Relaxed structures: Pmc21 ScAlN2(010) [wurtzite (10-10)] on Pnma SrZrO3(001)

3 cells of ScAlN2(010) on 1 of SrZrO3(001), with [10-1] along [100]; the film is strained by +1.0% and −3.7% in the plane and +1.6% along its normal. The learned potential PET-MAD placed the film on the substrate, for up to three pairs of terminations. DFT then relaxed up to 6 Å on each side of the interface, with the rest of the substrate held and the rest of the film rigid, and the same atoms of each slab alone.

The interface (24 Al, 48 N, 42 O, 24 Sc, 14 Sr and 14 Zr atoms), relaxed in r2SCAN+rVV10:
166
Lattice="5.8258 0 0 0 8.203 0 0 0 56" pbc="T T F"
O 3.853 0.058 6.583
O 1.856 3.995 6.707
O 0.119 6.17 7.259
Sr 2.794 6.202 7.541
Sr 2.951 2.092 7.633
Zr 5.497 8.143 7.608
Zr 0.204 4.144 7.697
O 5.69 2.047 7.821
O 4.084 4.371 8.783
O 1.447 8.005 9.047
O 4.395 7.757 9.173
O 1.12 4.295 9.443
O 2.854 2.05 10.138
Sr 0.147 2.05 10.532
Zr 2.958 4.105 10.524
Sr 5.743 6.191 10.537
Zr 2.89 8.201 10.537
O 2.907 6.142 10.958
O 4.588 0.313 11.768
O 4.588 3.789 11.768
O 1.675 0.313 12.204
O 1.675 3.789 12.204
O 0.107 6.152 13.011
Zr 0 0 13.432
Sr 3.091 2.051 13.396
Zr 0 4.102 13.432
Sr 2.735 6.152 13.467
O 5.718 2.051 13.852
O 4.151 4.414 14.659
O 4.151 7.89 14.659
O 1.238 4.414 15.095
O 1.238 7.89 15.095
O 2.806 2.051 15.902
Zr 2.913 0 16.323
Zr 2.913 4.102 16.323
Sr 5.648 6.152 16.287
Sr 0.178 2.051 16.358
O 3.02 6.152 16.743
O 4.588 0.313 17.55
O 4.588 3.789 17.55
O 1.675 0.313 17.986
O 1.675 3.789 17.986
O 0.107 6.152 18.793
Zr 0 0 19.214
Sr 3.091 2.051 19.178
Zr 0 4.102 19.214
Sr 2.735 6.152 19.249
O 5.718 2.051 19.634
O 4.151 4.414 20.441
O 4.151 7.89 20.441
O 1.28 7.832 20.784
O 1.228 4.335 20.901
O 2.863 2.049 21.685
Sr 5.705 6.086 22.048
Zr 2.859 0.016 22.056
Sr 0.114 2.167 22.129
Zr 2.955 4.071 22.138
O 2.977 6.158 22.386
O 4.646 3.875 23.297
O 1.266 0.348 23.425
O 4.167 0.239 23.718
O 1.685 3.912 23.866
O 5.695 6.163 24.562
Sr 3.041 6.133 24.734
Zr 0.046 8.181 24.956
Sr 2.923 2.027 25.138
Zr 0.03 4.217 25.213
O 0.094 2.006 25.62
O 3.957 4.194 25.854
O 1.7 7.851 26.08
N 0.489 4.917 27.391
N 4.465 7.786 27.488
Sc 0.826 1.12 27.637
N 2.558 2.314 27.748
Sc 2.598 6.695 27.658
Sc 4.379 3.754 27.786
Al 5.617 6.58 28.478
Al 3.797 1.097 28.591
Al 1.678 3.858 28.555
N 3.175 5.028 28.742
N 5.321 2.187 28.757
N 1.332 7.665 28.798
N 5.219 6.286 30.313
N 3.335 0.821 30.397
N 1.353 3.598 30.401
Al 5.656 2.481 30.545
Al 3.653 5.234 30.518
Al 1.773 7.959 30.556
N 4.402 3.678 31.446
N 0.544 0.935 31.473
Sc 2.636 2.421 31.49
Sc 0.663 5.166 31.486
N 2.46 6.41 31.48
Sc 4.594 7.864 31.49
Sc 0.682 1.061 33.597
N 2.465 2.317 33.648
Sc 4.566 3.795 33.597
N 0.523 5.051 33.648
Sc 2.624 6.53 33.597
N 4.407 7.785 33.648
Al 3.69 1.124 34.593
Al 1.748 3.858 34.593
Al 5.632 6.593 34.593
N 5.235 2.214 34.708
N 3.293 4.948 34.708
N 1.351 7.682 34.708
N 3.293 0.85 36.391
N 1.351 3.584 36.391
N 5.235 6.318 36.391
Al 5.632 2.492 36.506
Al 3.69 5.226 36.506
Al 1.748 7.961 36.506
N 0.525 0.953 37.453
Sc 2.622 2.428 37.503
N 4.409 3.687 37.453
Sc 0.68 5.162 37.503
N 2.467 6.421 37.453
Sc 4.564 7.897 37.503
Sc 0.682 1.061 39.605
Sc 4.566 3.795 39.605
Sc 2.624 6.53 39.605
N 2.465 2.317 39.657
N 0.523 5.051 39.657
N 4.407 7.785 39.657
Al 3.69 1.124 40.602
Al 1.748 3.858 40.602
Al 5.632 6.593 40.602
N 5.235 2.214 40.716
N 3.293 4.948 40.716
N 1.351 7.682 40.716
N 3.293 0.85 42.399
N 1.351 3.584 42.399
N 5.235 6.318 42.399
Al 5.632 2.492 42.515
Al 3.69 5.226 42.515
Al 1.748 7.961 42.515
N 0.525 0.953 43.461
Sc 2.622 2.428 43.511
N 4.409 3.687 43.461
Sc 0.68 5.162 43.511
N 2.467 6.421 43.461
Sc 4.564 7.897 43.511
Sc 0.677 1.065 45.605
Sc 4.561 3.8 45.605
Sc 2.619 6.534 45.605
N 2.466 2.321 45.654
N 0.523 5.056 45.654
N 4.407 7.79 45.654
Al 3.692 1.134 46.58
Al 1.75 3.869 46.58
Al 5.634 6.603 46.58
N 5.236 2.223 46.698
N 3.294 4.957 46.698
N 1.352 7.691 46.698
N 3.288 0.85 48.389
N 1.346 3.585 48.389
N 5.23 6.319 48.389
Al 5.593 2.473 48.537
Al 3.651 5.207 48.537
Al 1.709 7.941 48.537
N 0.471 0.916 49.412
Sc 2.636 2.442 49.43
N 4.354 3.65 49.412
Sc 0.694 5.176 49.43
N 2.413 6.385 49.412
Sc 4.578 7.911 49.43

The strained slab of Pmc21 ScAlN2(010) [wurtzite (10-10)] alone (24 Al, 48 N and 24 Sc atoms), relaxed in r2SCAN+rVV10:
96
Lattice="5.8258 0 0 0 8.203 0 0 0 35.84" pbc="T T F"
Sc 0.699 1.078 7.041
Sc 4.584 3.813 7.04
Sc 2.642 6.548 7.04
N 2.403 2.276 7.074
N 0.462 5.01 7.074
N 4.346 7.745 7.074
Al 3.653 1.107 7.936
Al 1.711 3.841 7.936
Al 5.596 6.575 7.936
N 5.23 2.217 8.082
N 3.288 4.951 8.082
N 1.346 7.685 8.082
N 3.29 0.852 9.771
N 1.348 3.586 9.771
N 5.232 6.321 9.771
Al 5.633 2.501 9.896
Al 3.691 5.235 9.895
Al 1.749 7.969 9.896
N 0.516 0.948 10.819
N 4.4 3.682 10.819
N 2.458 6.417 10.819
Sc 2.622 2.433 10.866
Sc 0.679 5.167 10.866
Sc 4.563 7.902 10.866
Sc 0.679 1.062 12.965
N 2.462 2.318 13.016
Sc 4.563 3.797 12.965
N 0.52 5.052 13.016
Sc 2.621 6.531 12.965
N 4.404 7.787 13.016
Al 3.687 1.125 13.961
Al 1.745 3.86 13.961
Al 5.629 6.594 13.961
N 5.232 2.215 14.076
N 3.29 4.95 14.076
N 1.348 7.684 14.076
N 3.29 0.851 15.758
N 1.348 3.585 15.758
N 5.232 6.32 15.758
Al 5.629 2.493 15.874
Al 3.687 5.228 15.874
Al 1.745 7.962 15.874
N 0.522 0.954 16.821
N 4.406 3.689 16.821
N 2.464 6.423 16.821
Sc 2.619 2.43 16.871
Sc 0.678 5.164 16.871
Sc 4.561 7.898 16.871
Sc 0.679 1.062 18.973
N 2.462 2.318 19.024
Sc 4.563 3.797 18.973
N 0.52 5.052 19.024
Sc 2.621 6.531 18.973
N 4.404 7.787 19.024
Al 3.687 1.125 19.969
Al 1.745 3.86 19.969
Al 5.629 6.594 19.969
N 5.232 2.215 20.084
N 3.29 4.95 20.084
N 1.348 7.684 20.084
N 3.29 0.851 21.767
N 1.348 3.585 21.767
N 5.232 6.32 21.767
Al 5.629 2.493 21.882
Al 3.687 5.228 21.882
Al 1.745 7.962 21.882
N 0.522 0.954 22.829
N 4.406 3.689 22.829
N 2.464 6.423 22.829
Sc 2.619 2.43 22.879
Sc 0.678 5.164 22.879
Sc 4.561 7.898 22.879
Sc 0.674 1.067 24.973
N 2.463 2.323 25.021
Sc 4.558 3.801 24.973
N 0.521 5.057 25.021
Sc 2.616 6.536 24.973
N 4.404 7.792 25.021
Al 3.689 1.136 25.947
Al 1.747 3.87 25.947
Al 5.631 6.604 25.947
N 5.233 2.224 26.066
N 3.291 4.958 26.066
N 1.349 7.693 26.066
N 3.285 0.852 27.757
N 1.343 3.586 27.757
N 5.227 6.32 27.757
Al 5.59 2.474 27.904
Al 3.648 5.209 27.904
Al 1.706 7.943 27.904
N 0.468 0.918 28.78
Sc 2.633 2.444 28.797
N 4.352 3.652 28.78
Sc 0.691 5.178 28.797
N 2.41 6.386 28.78
Sc 4.575 7.912 28.797

The interface (24 Al, 48 N, 42 O, 24 Sc, 14 Sr and 14 Zr atoms), relaxed in r2SCAN+rVV10:
166
Lattice="5.8258 0 0 0 8.203 0 0 0 56" pbc="T T F"
O 1.919 0.054 6.681
O 1.92 4.051 6.68
O 5.608 6.154 7.184
Sr 3.055 6.155 7.393
Sr 3.083 2.054 7.555
O 5.647 2.052 7.629
Zr 0.242 4.15 7.623
Zr 0.242 8.158 7.623
O 4.127 4.293 8.776
O 4.128 8.012 8.777
O 1.122 4.355 9.377
O 1.123 7.947 9.375
O 2.739 2.052 10.048
Zr 2.95 0.008 10.448
Zr 2.95 4.094 10.448
Sr 0.183 2.052 10.509
Sr 5.63 6.154 10.482
O 3.033 6.153 10.857
O 4.588 0.313 11.7
O 4.588 3.789 11.7
O 1.675 0.313 12.137
O 1.675 3.789 12.137
O 0.107 6.152 12.944
Sr 3.091 2.051 13.328
Zr 0 0 13.364
Zr 0 4.102 13.364
Sr 2.735 6.152 13.4
O 5.718 2.051 13.785
O 4.151 4.414 14.591
O 4.151 7.89 14.591
O 1.238 4.414 15.028
O 1.238 7.89 15.028
O 2.806 2.051 15.834
Sr 5.648 6.152 16.219
Zr 2.913 0 16.255
Sr 0.178 2.051 16.291
Zr 2.913 4.102 16.255
O 3.02 6.152 16.676
O 4.588 0.313 17.482
O 4.588 3.789 17.482
O 1.675 0.313 17.919
O 1.675 3.789 17.919
O 0.107 6.152 18.726
Zr 0 0 19.146
Sr 3.091 2.051 19.11
Zr 0 4.102 19.146
Sr 2.735 6.152 19.182
O 5.718 2.051 19.567
O 4.151 4.414 20.373
O 4.151 7.89 20.373
O 1.23 4.404 20.811
O 1.236 7.861 20.808
O 2.755 2.067 21.61
Sr 5.608 6.07 21.947
Zr 2.89 0.032 21.956
Sr 0.158 2.277 22.062
Zr 2.88 4.101 22.142
O 3.06 6.182 22.385
O 4.686 0.41 23.104
O 4.519 3.776 23.367
O 1.596 3.895 23.738
O 1.861 0.252 23.767
O 0.12 6.159 24.457
Zr 5.816 0.036 24.644
Sr 2.594 6.239 24.755
Sr 3.083 2.023 24.997
Zr 5.576 4.25 25.262
O 0.156 2.032 25.447
O 3.656 4.485 25.919
O 4.428 7.92 25.979
N 0.304 4.848 27.308
Sc 5.573 1.038 27.507
Sc 3.866 6.527 27.508
N 2.029 7.646 27.473
Sc 2.224 3.702 27.609
N 3.88 2.228 27.676
Al 0.863 6.501 28.425
Al 2.638 0.99 28.489
Al 4.868 3.731 28.5
N 1.137 2.16 28.582
N 3.348 4.894 28.696
N 5.129 7.549 28.658
N 1.26 6.175 30.24
N 3.12 0.731 30.292
N 5.156 3.482 30.327
Al 0.855 2.374 30.423
Al 2.822 5.126 30.444
Al 4.688 7.855 30.424
N 0.104 0.827 31.352
Sc 3.857 2.31 31.394
N 2.093 3.564 31.357
Sc 5.811 5.063 31.402
N 4.02 6.316 31.382
Sc 1.878 7.763 31.397
Sc 5.788 0.939 33.499
Sc 1.904 3.674 33.499
Sc 3.846 6.408 33.499
N 4.005 2.195 33.551
N 0.121 4.929 33.551
N 2.063 7.663 33.551
Al 2.78 1.002 34.496
Al 4.722 3.736 34.496
Al 0.838 6.471 34.496
N 1.235 2.092 34.611
N 3.177 4.826 34.611
N 5.119 7.561 34.611
N 3.177 0.728 36.293
N 5.119 3.462 36.293
N 1.235 6.196 36.293
Al 0.838 2.37 36.408
Al 2.78 5.104 36.408
Al 4.722 7.839 36.408
N 0.12 0.831 37.355
Sc 3.848 2.306 37.405
N 2.062 3.565 37.355
Sc 5.79 5.041 37.405
N 4.003 6.3 37.355
Sc 1.906 7.775 37.405
Sc 5.788 0.939 39.508
Sc 1.904 3.674 39.508
Sc 3.846 6.408 39.508
N 4.005 2.195 39.559
N 0.121 4.929 39.559
N 2.063 7.663 39.559
Al 2.78 1.002 40.504
Al 4.722 3.736 40.504
Al 0.838 6.471 40.504
N 1.235 2.092 40.619
N 3.177 4.826 40.619
N 5.119 7.561 40.619
N 3.177 0.728 42.302
N 5.119 3.462 42.302
N 1.235 6.196 42.302
Al 0.838 2.37 42.417
Al 2.78 5.104 42.417
Al 4.722 7.839 42.417
N 0.12 0.831 43.364
Sc 3.848 2.306 43.414
N 2.062 3.565 43.364
Sc 5.79 5.041 43.414
N 4.003 6.3 43.364
Sc 1.906 7.775 43.414
Sc 5.793 0.944 45.508
Sc 1.909 3.678 45.508
Sc 3.851 6.412 45.508
N 4.005 2.2 45.556
N 0.121 4.934 45.556
N 2.063 7.668 45.556
Al 2.778 1.012 46.482
Al 4.72 3.747 46.482
Al 0.836 6.481 46.482
N 1.234 2.101 46.6
N 3.176 4.835 46.6
N 5.118 7.57 46.6
N 3.182 0.729 48.291
N 5.124 3.463 48.291
N 1.24 6.197 48.291
Al 0.877 2.351 48.439
Al 2.82 5.085 48.439
Al 4.761 7.82 48.439
N 0.174 0.794 49.315
Sc 3.834 2.32 49.332
N 2.116 3.529 49.315
Sc 5.776 5.055 49.332
N 4.058 6.263 49.315
Sc 1.892 7.789 49.332
